Relaxed structures: In0.3125Ga0.6875As0.8125Sb0.1875/Al0.625Ga0.375As0.5625Sb0.4375 on InP(001)

Each layer is strained to the substrate's lattice, and an alloy is one quasirandom cell.

A superlattice of the two layers (Al15As32Ga24In9Sb16), relaxed in r2SCAN:
96
Lattice="8.3226 0 0 0 8.3226 0 0 0 35.1524" pbc="T T T"
In 4.108 4.197 0.744
Ga 4.126 8.273 0.792
In 0.043 4.228 0.888
In 0 8.249 0.933
As 6.203 4.298 2.314
As 6.101 8.187 2.281
As 2.112 4.193 2.442
As 2.186 8.276 2.358
Ga 2.044 2.056 3.677
In 6.281 2.074 3.67
Ga 6.189 6.247 3.799
Ga 2.12 6.252 3.821
As 0.102 2.067 5.149
As 8.316 6.253 5.133
Sb 4.064 2.081 5.267
As 4.16 6.24 5.253
Ga 0.032 0.001 6.514
Ga 0.035 4.157 6.512
Ga 4.134 4.244 6.688
Ga 4.136 8.239 6.686
As 6.296 0.073 7.894
As 6.288 4.085 7.907
As 2.038 4.185 8.009
As 2.027 8.297 7.995
Ga 6.316 2.069 9.335
Ga 2.01 2.072 9.361
Ga 1.988 6.25 9.368
In 6.318 6.249 9.381
As 8.317 2.088 10.766
Sb 4.172 2.006 10.884
As 0.104 6.236 10.854
Sb 4.05 6.307 10.952
In 0.036 0.006 12.363
In 0.033 4.159 12.385
Ga 4.115 0.004 12.575
In 4.141 4.143 12.628
As 6.206 8.221 13.874
As 2.1 0.018 14
As 6.323 4.269 14.027
As 2.005 4.149 14.105
In 6.356 2.032 15.375
Ga 1.992 2.06 15.402
Ga 2.052 6.267 15.401
Ga 6.276 6.297 15.415
As 0.018 6.288 16.841
As 4.151 6.28 16.756
Sb 4.086 2.069 16.909
As 0.108 2.04 16.958
Al 0.026 4.19 18.199
Al 4.149 4.32 18.22
Al 4.068 8.187 18.308
Al 0.113 8.293 18.319
Sb 2.095 4.209 19.817
Sb 6.234 4.196 19.788
As 2.111 8.267 19.772
Sb 6.231 8.287 19.796
Ga 2.169 1.96 21.198
Ga 6.136 2.077 21.32
Al 2.174 6.371 21.316
Ga 6.167 6.245 21.405
Sb 0.03 2.048 22.737
As 4.114 2.052 22.715
Sb 0.03 6.279 22.829
As 4.136 6.281 22.8
Al 4.06 4.134 24.08
Ga 4.155 0.043 24.191
Al 0.144 4.14 24.302
Ga 8.319 0.026 24.377
As 6.192 0.028 25.649
Sb 6.203 4.135 25.637
As 2.126 0.024 25.65
As 2.167 4.133 25.659
Al 2.106 2.069 27.047
Al 2.183 6.248 26.962
Ga 6.222 1.98 27.135
Al 6.124 6.356 27.07
As 0.034 2.043 28.462
As 4.131 2.045 28.452
Sb 0.027 6.26 28.492
As 4.116 6.283 28.467
Al 4.155 4.147 29.736
Al 4.054 0.021 29.855
Al 8.315 4.03 29.924
Al 0.128 0.109 29.994
As 2.148 0.049 31.395
Sb 6.196 0.033 31.376
Sb 2.154 4.123 31.412
Sb 6.152 4.125 31.429
Al 2.209 6.368 32.811
Ga 2.204 1.978 32.936
Ga 6.099 6.271 32.927
Ga 6.083 2.047 33.016
Sb 0.023 6.263 34.228
Sb 0.001 2.057 34.37
As 4.109 6.355 34.373
As 4.123 1.961 34.487
